Relaxed structures from a DFT study of these cases:
- Al vacancy in Os2Al3 (I4/mmm)
- interstitial Os in Os2Al3 (I4/mmm)
- Os on Al's site in Os2Al3 (I4/mmm)
- interstitial Al in Os2Al3 (I4/mmm)
- Os vacancy in Os2Al3 (I4/mmm)
- Al on Os's site in Os2Al3 (I4/mmm)

They can include metastable forms and reference structures, such as a clean host or a free molecule. Learned potentials proposed many of the starting structures, and made any amorphous part.

A periodic cell (Al146Os98), relaxed in r2SCAN:
244
Lattice="0 0 -14.1799 10.8683 -10.8683 7.09 -10.8683 -10.8683 -7.09" pbc="T T T"
Os -9.315 -9.315 -19.786
Al -7.766 -10.868 -18.511
Al -7.78 -7.78 -18.508
Al -6.215 -12.42 -16.962
Al -9.328 -9.328 -16.969
Al -6.215 -9.316 -16.962
Al -6.217 -6.217 -16.963
Os -4.662 -13.972 -15.694
Os -7.768 -10.868 -15.698
Os -4.662 -10.868 -15.694
Os -7.769 -7.769 -15.697
Os -4.662 -7.764 -15.694
Os -4.659 -4.659 -15.698
Al -3.11 -15.524 -14.18
Al -6.216 -12.42 -14.18
Al -3.107 -12.419 -14.18
Al -9.316 -9.316 -14.18
Al -6.216 -9.317 -14.18
Al -3.107 -9.318 -14.18
Al -6.213 -6.213 -14.18
Al -3.11 -6.212 -14.18
Al -3.12 -3.12 -14.18
Os -1.553 -17.068 -12.668
Os 1.553 -17.068 -12.668
Os -4.662 -13.972 -12.666
Os -1.554 -13.972 -12.668
Os 1.554 -13.972 -12.668
Os -7.768 -10.868 -12.662
Os -4.662 -10.868 -12.666
Os -1.554 -10.868 -12.666
Os 1.554 -10.868 -12.666
Os -7.769 -7.769 -12.663
Os -4.662 -7.764 -12.666
Os -1.554 -7.765 -12.668
Os 1.554 -7.765 -12.668
Os -4.659 -4.659 -12.662
Os -1.553 -4.668 -12.668
Os 1.553 -4.668 -12.668
Os -1.553 -1.553 -12.696
Os 1.553 -1.553 -12.696
Al 0 0 -11.501
Al 0 -18.635 -11.421
Al -3.106 -15.524 -11.403
Al 0 -15.523 -11.403
Al 3.106 -15.524 -11.403
Al -6.215 -12.42 -11.398
Al -3.106 -12.421 -11.405
Al 0 -12.421 -11.404
Al 3.106 -12.421 -11.405
Al -9.328 -9.328 -11.391
Al -6.215 -9.316 -11.398
Al -3.106 -9.315 -11.405
Al 0 -9.315 -11.404
Al 3.106 -9.315 -11.405
Al -6.217 -6.217 -11.397
Al -3.106 -6.213 -11.403
Al 0 -6.214 -11.403
Al 3.106 -6.213 -11.403
Al -3.088 -3.088 -11.418
Al 0 -3.102 -11.421
Al 3.088 -3.088 -11.418
Al -1.552 -17.083 -9.872
Al 1.552 -17.083 -9.872
Al -4.655 -13.974 -9.867
Al -1.553 -13.974 -9.865
Al 1.553 -13.974 -9.865
Al 4.655 -13.974 -9.867
Al -4.654 -10.868 -9.867
Al -1.553 -10.868 -9.866
Al 1.553 -10.868 -9.866
Al 4.654 -10.868 -9.867
Al -7.78 -7.78 -9.852
Al -4.655 -7.762 -9.867
Al -1.553 -7.762 -9.865
Al 1.553 -7.762 -9.865
Al 4.655 -7.762 -9.867
Al -4.652 -4.652 -9.873
Al -1.552 -4.654 -9.872
Al 1.552 -4.654 -9.872
Al 4.652 -4.652 -9.873
Al -1.54 -1.54 -9.879
Al 1.54 -1.54 -9.879
Al -7.766 -10.868 -9.848
Os 0 -18.637 -8.608
Os -3.104 -15.53 -8.604
Os 0 -15.53 -8.604
Os 3.104 -15.53 -8.604
Os -6.2 -12.421 -8.602
Os -3.104 -12.422 -8.601
Os 0 -12.422 -8.604
Os 3.104 -12.422 -8.601
Os 6.2 -12.421 -8.602
Os -9.315 -9.315 -8.573
Os -6.2 -9.316 -8.602
Os -3.104 -9.315 -8.601
Os 0 -9.314 -8.604
Os 3.104 -9.315 -8.601
Os 6.2 -9.316 -8.602
Os -6.21 -6.21 -8.608
Os -3.104 -6.207 -8.604
Os 0 -6.206 -8.604
Os 3.104 -6.207 -8.604
Os 6.21 -6.21 -8.608
Os -3.1 -3.1 -8.607
Os 0 -3.1 -8.608
Os 3.1 -3.1 -8.607
Os 0 0 -8.595
Al -1.551 -17.085 -7.09
Al 1.551 -17.085 -7.09
Al -4.656 -13.978 -7.09
Al -1.55 -13.975 -7.09
Al 1.55 -13.975 -7.09
Al 4.656 -13.978 -7.09
Al -7.762 -10.868 -7.09
Al -4.656 -10.868 -7.09
Al -1.549 -10.868 -7.09
Al 1.549 -10.868 -7.09
Al 4.656 -10.868 -7.09
Al 7.762 -10.868 -7.09
Al -4.656 -7.758 -7.09
Al -1.55 -7.761 -7.09
Al 1.55 -7.761 -7.09
Al 4.656 -7.758 -7.09
Al -7.749 -7.749 -7.09
Al 7.749 -7.749 -7.09
Al -4.655 -4.655 -7.09
Al -1.551 -4.652 -7.09
Al 1.551 -4.652 -7.09
Al 4.655 -4.655 -7.09
Al -1.553 -1.553 -7.09
Al 1.553 -1.553 -7.09
Os 0 -18.637 -5.572
Os -3.104 -15.53 -5.576
Os 0 -15.53 -5.576
Os 3.104 -15.53 -5.576
Os -6.2 -12.421 -5.578
Os -3.104 -12.422 -5.578
Os 0 -12.422 -5.576
Os 3.104 -12.422 -5.578
Os 6.2 -12.421 -5.578
Os -6.2 -9.316 -5.578
Os -3.104 -9.315 -5.578
Os 0 -9.314 -5.576
Os 3.104 -9.315 -5.578
Os 6.2 -9.316 -5.578
Os 9.315 -9.315 -5.606
Os -6.21 -6.21 -5.572
Os -3.104 -6.207 -5.576
Os 0 -6.206 -5.576
Os 3.104 -6.207 -5.576
Os 6.21 -6.21 -5.572
Os -3.1 -3.1 -5.573
Os 0 -3.1 -5.572
Os 3.1 -3.1 -5.573
Os 0 0 -5.585
Al -1.552 -17.083 -4.308
Al 1.552 -17.083 -4.308
Al -4.655 -13.974 -4.313
Al -1.553 -13.974 -4.315
Al 1.553 -13.974 -4.315
Al 4.655 -13.974 -4.313
Al -4.654 -10.868 -4.313
Al -1.553 -10.868 -4.314
Al 1.553 -10.868 -4.314
Al 4.654 -10.868 -4.313
Al 7.766 -10.868 -4.331
Al -4.655 -7.762 -4.313
Al -1.553 -7.762 -4.315
Al 1.553 -7.762 -4.315
Al 4.655 -7.762 -4.313
Al 7.78 -7.78 -4.328
Al -4.652 -4.652 -4.307
Al -1.552 -4.654 -4.308
Al 1.552 -4.654 -4.308
Al 4.652 -4.652 -4.307
Al -1.54 -1.54 -4.301
Al 1.54 -1.54 -4.301
Al 0 -18.635 -2.759
Al -3.106 -15.524 -2.777
Al 0 -15.523 -2.777
Al 3.106 -15.524 -2.777
Al -3.106 -12.421 -2.775
Al 0 -12.421 -2.776
Al 3.106 -12.421 -2.775
Al 6.215 -12.42 -2.782
Al -3.106 -9.315 -2.775
Al 0 -9.315 -2.776
Al 3.106 -9.315 -2.775
Al 6.215 -9.316 -2.782
Al 9.328 -9.328 -2.789
Al -3.106 -6.213 -2.777
Al 0 -6.214 -2.777
Al 3.106 -6.213 -2.777
Al 6.217 -6.217 -2.783
Al -3.088 -3.088 -2.762
Al 0 -3.102 -2.759
Al 3.088 -3.088 -2.762
Al 0 0 -2.679
Os -1.553 -17.068 -1.512
Os 1.553 -17.068 -1.512
Os -1.554 -13.972 -1.511
Os 1.554 -13.972 -1.511
Os 4.662 -13.972 -1.514
Os -1.554 -10.868 -1.514
Os 1.554 -10.868 -1.514
Os 4.662 -10.868 -1.514
Os 7.768 -10.868 -1.518
Os -1.554 -7.765 -1.511
Os 1.554 -7.765 -1.511
Os 4.662 -7.764 -1.514
Os 7.769 -7.769 -1.517
Os -1.553 -4.668 -1.512
Os 1.553 -4.668 -1.512
Os 4.659 -4.659 -1.518
Os -1.553 -1.553 -1.483
Os 1.553 -1.553 -1.483
Al 0 -18.63 0
Al 0 -15.525 0
Al 3.11 -15.524 0
Al 0 -12.417 0
Al 3.107 -12.419 0
Al 6.216 -12.42 0
Al 0 -9.319 0
Al 3.107 -9.318 0
Al 6.216 -9.317 0
Al 9.316 -9.316 0
Al 0 -6.212 0
Al 3.11 -6.212 0
Al 6.213 -6.213 0
Al 0 -3.107 0
Al 3.12 -3.12 0
Os 4.662 -13.972 1.514
Os 4.662 -10.868 1.514
Os 7.768 -10.868 1.518
Os 4.662 -7.764 1.514
Os 7.769 -7.769 1.517
Os 4.659 -4.659 1.518
Al 6.215 -12.42 2.782
Al 6.215 -9.316 2.782
Al 9.328 -9.328 2.789
Al 6.217 -6.217 2.783
Al 7.766 -10.868 4.331
Al 7.78 -7.78 4.328
Os 9.315 -9.315 5.606

A periodic cell (Al146Os98), relaxed in r2SCAN:
244
Lattice="0 0 -14.1799 10.8683 -10.8683 7.09 -10.8683 -10.8683 -7.09" pbc="T T T"
Os -9.312 -12.421 -19.747
Os -9.308 -9.308 -19.746
Al -7.757 -13.976 -18.492
Al -10.866 -10.866 -18.477
Al -7.757 -10.866 -18.492
Al -7.748 -7.748 -18.494
Al -9.31 -12.421 -16.959
Al -6.213 -12.421 -16.954
Al -9.302 -9.302 -16.956
Al -6.208 -9.309 -16.954
Al -6.195 -6.195 -16.961
Os -4.659 -13.975 -15.695
Os -10.861 -10.861 -15.706
Os -7.762 -10.864 -15.689
Os -4.659 -10.867 -15.695
Os -7.756 -7.756 -15.688
Os -4.653 -7.755 -15.693
Os -4.635 -4.635 -15.72
Al -3.107 -15.525 -14.181
Al -9.309 -12.421 -14.189
Al -6.21 -12.421 -14.18
Al -3.105 -12.421 -14.18
Al -9.344 -9.344 -14.163
Al -6.209 -9.313 -14.18
Al -3.107 -9.317 -14.181
Al -6.2 -6.2 -14.186
Al -3.105 -6.192 -14.186
Al -3.145 -3.145 -14.16
Os -1.553 -20.18 -12.657
Os -1.553 -17.081 -12.675
Os 1.556 -17.08 -12.67
Os -7.764 -13.97 -12.667
Os -4.66 -13.973 -12.667
Os -1.553 -13.975 -12.665
Os 1.555 -13.973 -12.667
Os -7.764 -10.872 -12.667
Os -4.66 -10.869 -12.667
Os -1.553 -10.867 -12.665
Os 1.555 -10.869 -12.667
Os -7.777 -7.777 -12.669
Os -4.661 -7.762 -12.67
Os -1.553 -7.761 -12.675
Os 1.556 -7.762 -12.67
Os -4.665 -4.665 -12.656
Os -1.553 -4.662 -12.657
Os 1.56 -4.665 -12.656
Os -1.553 -1.553 -12.638
Al -3.107 -18.625 -11.402
Al 0.002 -18.625 -11.402
Al -3.106 -15.53 -11.405
Al 0.001 -15.53 -11.405
Al 3.108 -15.526 -11.404
Al -6.211 -12.421 -11.403
Al -3.106 -12.421 -11.403
Al 0 -12.421 -11.403
Al 3.106 -12.421 -11.403
Al -9.355 -9.355 -11.403
Al -6.213 -9.316 -11.404
Al -3.106 -9.312 -11.405
Al 0.001 -9.312 -11.405
Al 3.108 -9.316 -11.404
Al -6.226 -6.226 -11.405
Al -3.107 -6.217 -11.402
Al 0.002 -6.217 -11.402
Al 3.12 -6.226 -11.405
Al -3.107 -3.107 -11.387
Al 0.002 -3.107 -11.387
Al -1.553 -20.178 -9.87
Al -1.553 -17.081 -9.864
Al 1.559 -17.077 -9.864
Al -4.661 -13.973 -9.866
Al -1.553 -13.975 -9.868
Al 1.556 -13.973 -9.866
Al 4.666 -13.967 -9.872
Al -7.771 -10.875 -9.872
Al -4.661 -10.868 -9.866
Al -1.553 -10.867 -9.868
Al 1.556 -10.868 -9.866
Al 4.666 -10.875 -9.872
Al -7.778 -7.778 -9.871
Al -4.664 -7.765 -9.864
Al -1.553 -7.761 -9.864
Al 1.559 -7.765 -9.864
Al 4.673 -7.778 -9.871
Al -4.671 -4.671 -9.866
Al -1.553 -4.663 -9.87
Al 1.566 -4.671 -9.866
Al 4.66 -4.664 -9.864
Al -1.553 -1.553 -9.875
Os 0.004 -18.63 -8.599
Os -3.107 -15.527 -8.605
Os 0.002 -15.527 -8.605
Os 3.113 -15.522 -8.603
Os -6.219 -12.421 -8.6
Os -3.107 -12.421 -8.605
Os 0.002 -12.421 -8.605
Os 3.114 -12.421 -8.6
Os 6.246 -12.421 -8.616
Os -9.338 -9.338 -8.63
Os -6.218 -9.32 -8.603
Os -3.107 -9.314 -8.605
Os 0.002 -9.314 -8.605
Os 3.113 -9.32 -8.603
Os 6.233 -9.338 -8.63
Os -6.218 -6.218 -8.598
Os -3.11 -6.211 -8.599
Os 0.004 -6.211 -8.599
Os 3.113 -6.218 -8.598
Os 6.215 -6.218 -8.603
Os -3.113 -3.113 -8.616
Os 0.008 -3.113 -8.616
Os 3.106 -3.11 -8.599
Al -1.553 -20.177 -7.099
Al -1.553 -17.078 -7.09
Al 1.555 -17.077 -7.09
Al -4.657 -13.975 -7.091
Al -1.553 -13.973 -7.09
Al 1.551 -13.975 -7.091
Al 4.676 -13.973 -7.096
Al -7.782 -10.868 -7.096
Al -4.657 -10.867 -7.091
Al -1.553 -10.869 -7.09
Al 1.551 -10.867 -7.091
Al 4.676 -10.868 -7.096
Al -10.828 -10.828 -7.07
Al 7.723 -10.828 -7.07
Al -7.774 -7.774 -7.096
Al -4.66 -7.765 -7.09
Al -1.553 -7.764 -7.09
Al 1.555 -7.765 -7.09
Al 4.669 -7.774 -7.096
Al 7.763 -7.782 -7.096
Al -1.553 -4.665 -7.099
Al 4.66 -4.66 -7.09
Al -4.629 -4.629 -7.073
Al 1.524 -4.629 -7.073
Al -1.553 -1.553 -7.098
Os -3.102 -18.632 -5.577
Os -0.003 -18.632 -5.577
Os -3.105 -15.529 -5.577
Os -0.001 -15.529 -5.577
Os 3.106 -15.53 -5.58
Os -6.213 -12.421 -5.585
Os -3.107 -12.421 -5.575
Os 0.001 -12.421 -5.575
Os 3.108 -12.421 -5.585
Os 6.206 -12.421 -5.567
Os -6.211 -9.312 -5.58
Os -3.105 -9.313 -5.577
Os -0.001 -9.313 -5.577
Os 3.106 -9.312 -5.58
Os 6.203 -9.308 -5.566
Os -6.196 -6.196 -5.579
Os -3.102 -6.21 -5.577
Os -0.003 -6.21 -5.577
Os 3.091 -6.196 -5.579
Os 6.207 -6.211 -5.58
Os -3.054 -3.054 -5.585
Os -0.051 -3.054 -5.585
Os -0.051 -0.051 -5.585
Al -1.553 -17.08 -4.313
Al 1.552 -17.081 -4.314
Al -4.661 -13.975 -4.315
Al -1.553 -13.974 -4.313
Al 1.556 -13.975 -4.315
Al 4.652 -13.976 -4.312
Al -4.661 -10.867 -4.315
Al -1.553 -10.868 -4.313
Al 1.556 -10.867 -4.315
Al 4.652 -10.866 -4.312
Al 7.761 -10.866 -4.297
Al -4.658 -7.76 -4.314
Al -1.553 -7.762 -4.313
Al 1.552 -7.76 -4.314
Al 4.643 -7.748 -4.315
Al 4.655 -4.658 -4.314
Al -4.618 -4.618 -4.313
Al -1.553 -4.646 -4.331
Al 1.513 -4.618 -4.313
Al 1.541 -1.553 -4.331
Al -0.007 -18.639 -2.782
Al -3.105 -15.529 -2.776
Al 0 -15.529 -2.776
Al 3.103 -15.532 -2.774
Al -3.107 -12.421 -2.778
Al 0.001 -12.421 -2.778
Al 3.108 -12.421 -2.774
Al 6.205 -12.421 -2.78
Al -3.105 -9.312 -2.776
Al 0 -9.312 -2.776
Al 3.103 -9.309 -2.774
Al 6.197 -9.302 -2.776
Al -3.098 -6.203 -2.782
Al -0.007 -6.203 -2.782
Al 3.09 -6.195 -2.781
Al 6.204 -6.208 -2.774
Al 3.097 -3.098 -2.782
Al -3.007 -3.007 -2.824
Al -0.098 -3.007 -2.824
Al -0.098 -0.098 -2.824
Os -1.553 -17.088 -1.51
Os 1.548 -17.087 -1.514
Os -1.553 -13.975 -1.515
Os 1.554 -13.975 -1.515
Os 4.657 -13.978 -1.509
Os -1.553 -10.867 -1.515
Os 1.554 -10.867 -1.515
Os 4.657 -10.864 -1.509
Os 7.756 -10.861 -1.526
Os -1.553 -7.754 -1.51
Os 1.548 -7.755 -1.514
Os 4.65 -7.756 -1.508
Os 7.759 -7.762 -1.509
Os 4.65 -4.653 -1.514
Os -1.553 -4.622 -1.526
Os 1.53 -4.635 -1.54
Os 1.517 -1.553 -1.526
Os -1.553 -1.553 -1.296
Al 0 -18.65 -0.006
Al 0.002 -15.525 -0.001
Al 3.103 -15.529 0
Al 0 -12.421 0
Al 3.105 -12.421 -0.001
Al 6.203 -12.421 -0.009
Al 0.002 -9.317 -0.001
Al 3.103 -9.313 0
Al 6.239 -9.344 0.017
Al 0 -6.192 -0.006
Al 3.094 -6.2 -0.006
Al 6.208 -6.209 0
Al 0.04 -3.145 0.02
Al 3.087 -3.105 -0.006
Os 4.658 -13.97 1.513
Os 4.658 -10.872 1.513
Os 7.814 -10.919 1.505
Os 4.672 -7.777 1.511
Os 4.657 -4.661 1.51
Al 6.222 -12.421 2.759
Al 6.25 -9.355 2.777
Al 9.316 -9.327 2.759
Al 6.211 -6.213 2.776
Al 7.861 -10.967 4.265
Al 7.77 -7.771 4.308
Os 9.316 -9.351 5.564

A periodic cell (Al147Os97), relaxed in r2SCAN:
244
Lattice="0 0 -14.1799 10.8683 -10.8683 7.09 -10.8683 -10.8683 -7.09" pbc="T T T"
Al -10.841 -10.841 -21.243
Os -9.304 -9.304 -19.75
Al -7.762 -13.971 -18.494
Al -10.851 -10.851 -18.485
Al -7.762 -10.871 -18.494
Al -7.75 -7.75 -18.489
Al -9.31 -12.421 -16.963
Al -6.209 -12.421 -16.956
Al -9.303 -9.303 -16.959
Al -6.208 -9.314 -16.956
Al -6.2 -6.2 -16.955
Os -4.658 -13.974 -15.693
Os -10.866 -10.866 -15.714
Os -7.761 -10.867 -15.695
Os -4.658 -10.868 -15.693
Os -7.756 -7.756 -15.689
Os -4.655 -7.761 -15.693
Os -4.643 -4.643 -15.698
Al -3.108 -15.525 -14.18
Al -9.309 -12.421 -14.193
Al -6.212 -12.421 -14.178
Al -3.106 -12.421 -14.18
Al -9.311 -9.311 -14.185
Al -6.212 -9.318 -14.177
Al -3.108 -9.317 -14.18
Al -6.209 -6.209 -14.181
Al -3.124 -6.214 -14.174
Al -3.132 -3.132 -14.153
Al 0.027 -3.132 -14.153
Os -1.553 -17.08 -12.672
Os 1.557 -17.076 -12.664
Os -4.66 -13.973 -12.666
Os -1.553 -13.973 -12.668
Os 1.555 -13.973 -12.666
Os -10.866 -10.866 -12.708
Os -7.772 -10.872 -12.661
Os -4.66 -10.869 -12.666
Os -1.553 -10.868 -12.668
Os 1.555 -10.869 -12.666
Os -7.772 -7.772 -12.663
Os -4.662 -7.766 -12.664
Os -1.553 -7.762 -12.672
Os 1.557 -7.766 -12.664
Os -4.669 -4.669 -12.66
Os 1.564 -4.669 -12.66
Os -1.553 -4.645 -12.681
Os 1.54 -1.553 -12.681
Os -1.553 -1.553 -12.648
Al -3.103 -18.631 -11.404
Al -0.002 -18.631 -11.404
Al -3.105 -15.526 -11.404
Al 0 -15.526 -11.404
Al 3.11 -15.523 -11.402
Al -6.211 -12.421 -11.404
Al -3.105 -12.421 -11.404
Al 0 -12.421 -11.404
Al 3.106 -12.421 -11.404
Al -9.337 -9.337 -11.39
Al -6.215 -9.319 -11.402
Al -3.105 -9.316 -11.404
Al 0 -9.316 -11.404
Al 3.11 -9.319 -11.402
Al -6.224 -6.224 -11.4
Al -3.103 -6.211 -11.404
Al -0.002 -6.211 -11.404
Al 3.119 -6.224 -11.4
Al -3.123 -3.123 -11.395
Al 0.018 -3.123 -11.395
Al -1.553 -20.179 -9.873
Al -1.553 -17.077 -9.866
Al 1.555 -17.077 -9.866
Al -4.658 -13.973 -9.866
Al -1.553 -13.974 -9.866
Al 1.553 -13.973 -9.866
Al 4.662 -13.967 -9.868
Al -7.767 -10.875 -9.868
Al -4.658 -10.869 -9.866
Al -1.553 -10.868 -9.866
Al 1.553 -10.869 -9.866
Al 4.662 -10.875 -9.868
Al -7.774 -7.774 -9.865
Al -4.66 -7.765 -9.866
Al -1.553 -7.765 -9.866
Al 1.555 -7.765 -9.866
Al 4.669 -7.774 -9.865
Al -4.671 -4.671 -9.869
Al -1.553 -4.663 -9.873
Al 1.566 -4.671 -9.869
Al 4.66 -4.66 -9.866
Al -1.553 -1.553 -9.886
Os 0.001 -18.63 -8.605
Os -3.105 -15.527 -8.603
Os 0 -15.527 -8.603
Os 3.107 -15.524 -8.603
Os -6.209 -12.421 -8.601
Os -3.105 -12.421 -8.604
Os -0.001 -12.421 -8.604
Os 3.104 -12.421 -8.601
Os 6.219 -12.421 -8.578
Os -9.331 -9.331 -8.608
Os -6.212 -9.318 -8.603
Os -3.105 -9.315 -8.603
Os 0 -9.315 -8.603
Os 3.107 -9.318 -8.603
Os 6.225 -9.331 -8.608
Os -6.217 -6.217 -8.6
Os -3.106 -6.212 -8.605
Os 0.001 -6.212 -8.605
Os 3.112 -6.217 -8.6
Os 6.213 -6.212 -8.603
Os -3.108 -3.108 -8.625
Os 0.003 -3.108 -8.625
Os 3.107 -3.106 -8.605
Al -1.553 -20.178 -7.103
Al -1.553 -17.08 -7.088
Al 1.55 -17.08 -7.087
Al -4.657 -13.977 -7.09
Al -1.553 -13.975 -7.09
Al 1.551 -13.977 -7.09
Al 4.654 -13.992 -7.084
Al -4.657 -10.865 -7.09
Al -1.553 -10.867 -7.09
Al 1.551 -10.865 -7.09
Al -7.759 -10.85 -7.084
Al 4.654 -10.85 -7.084
Al 7.736 -10.841 -7.063
Al -7.765 -7.765 -7.091
Al -4.655 -7.762 -7.087
Al -1.553 -7.762 -7.088
Al 1.55 -7.762 -7.087
Al 4.66 -7.765 -7.091
Al 7.744 -7.759 -7.084
Al -4.662 -4.662 -7.095
Al -1.553 -4.664 -7.103
Al 1.557 -4.662 -7.095
Al 4.656 -4.655 -7.087
Al -1.553 -1.553 -7.144
Os -0.004 -18.641 -5.571
Os -3.105 -15.528 -5.576
Os -0.001 -15.528 -5.576
Os 3.103 -15.53 -5.574
Os -6.212 -12.421 -5.582
Os -3.105 -12.421 -5.578
Os 0 -12.421 -5.578
Os 3.106 -12.421 -5.582
Os 6.223 -12.421 -5.591
Os -6.208 -9.312 -5.574
Os -3.105 -9.313 -5.576
Os -0.001 -9.313 -5.576
Os 3.103 -9.312 -5.574
Os 6.199 -9.304 -5.57
Os 9.316 -9.328 -5.591
Os -6.202 -6.202 -5.573
Os -3.101 -6.201 -5.571
Os -0.004 -6.201 -5.571
Os 3.097 -6.202 -5.573
Os 6.206 -6.208 -5.574
Os -3.108 -3.108 -5.618
Os 0.002 -3.108 -5.618
Os 3.096 -3.101 -5.571
Al -1.553 -1.553 -4.469
Al -1.553 -17.08 -4.314
Al 1.549 -17.084 -4.312
Al -4.657 -13.973 -4.315
Al -1.553 -13.973 -4.314
Al 1.552 -13.973 -4.315
Al 4.657 -13.971 -4.314
Al -4.657 -10.868 -4.315
Al -1.553 -10.868 -4.314
Al 1.552 -10.868 -4.315
Al 4.657 -10.871 -4.314
Al 7.745 -10.851 -4.305
Al -4.654 -7.758 -4.312
Al -1.553 -7.762 -4.314
Al 1.549 -7.758 -4.312
Al 4.645 -7.75 -4.31
Al 4.653 -4.654 -4.312
Al -4.637 -4.637 -4.3
Al -1.553 -4.63 -4.311
Al 1.532 -4.637 -4.3
Al 1.525 -1.553 -4.311
Al -0.006 -18.636 -2.778
Al -3.105 -15.526 -2.776
Al 0 -15.526 -2.776
Al 3.103 -15.528 -2.776
Al -3.105 -12.421 -2.776
Al 0 -12.421 -2.776
Al 3.103 -12.421 -2.776
Al 6.205 -12.421 -2.783
Al -3.105 -9.316 -2.776
Al 0 -9.316 -2.776
Al 3.103 -9.314 -2.776
Al 6.197 -9.303 -2.779
Al -3.099 -6.206 -2.778
Al -0.006 -6.206 -2.778
Al 3.095 -6.2 -2.775
Al 6.208 -6.208 -2.776
Al 3.101 -3.099 -2.778
Al -3.049 -3.049 -2.715
Al -0.056 -3.049 -2.715
Al -0.056 -0.056 -2.715
Os -1.553 -17.078 -1.511
Os 1.55 -17.081 -1.514
Os -1.553 -13.973 -1.514
Os 1.553 -13.974 -1.513
Os 4.656 -13.974 -1.515
Os -1.553 -10.869 -1.514
Os 1.553 -10.868 -1.513
Os 4.656 -10.867 -1.515
Os 7.76 -10.866 -1.535
Os -1.553 -7.764 -1.511
Os 1.55 -7.761 -1.514
Os 4.651 -7.756 -1.51
Os 7.762 -7.761 -1.515
Os 4.656 -4.655 -1.514
Os -1.553 -4.649 -1.488
Os 1.538 -4.643 -1.518
Os 1.544 -1.553 -1.488
Al 0.019 -18.627 0.006
Al 0.003 -15.525 0
Al 3.107 -15.524 0.003
Al 0.001 -12.421 -0.001
Al 3.107 -12.421 0.002
Al 6.204 -12.421 -0.013
Al 0.003 -9.317 0
Al 3.107 -9.318 0.003
Al 6.206 -9.311 -0.005
Al 0.019 -6.214 0.006
Al 3.103 -6.209 -0.001
Al 6.213 -6.212 0.003
Al 3.109 -3.124 0.006
Os 4.667 -13.969 1.519
Os 4.667 -10.872 1.519
Os 7.761 -10.866 1.472
Os 4.666 -7.772 1.517
Os 7.767 -7.772 1.519
Os 4.66 -4.662 1.516
Al 6.238 -12.421 2.779
Al 6.231 -9.337 2.79
Al 9.316 -9.344 2.779
Al 6.214 -6.215 2.778
Al 7.769 -7.767 4.312
Al 7.819 -10.925 4.375
Os 9.316 -9.324 5.602
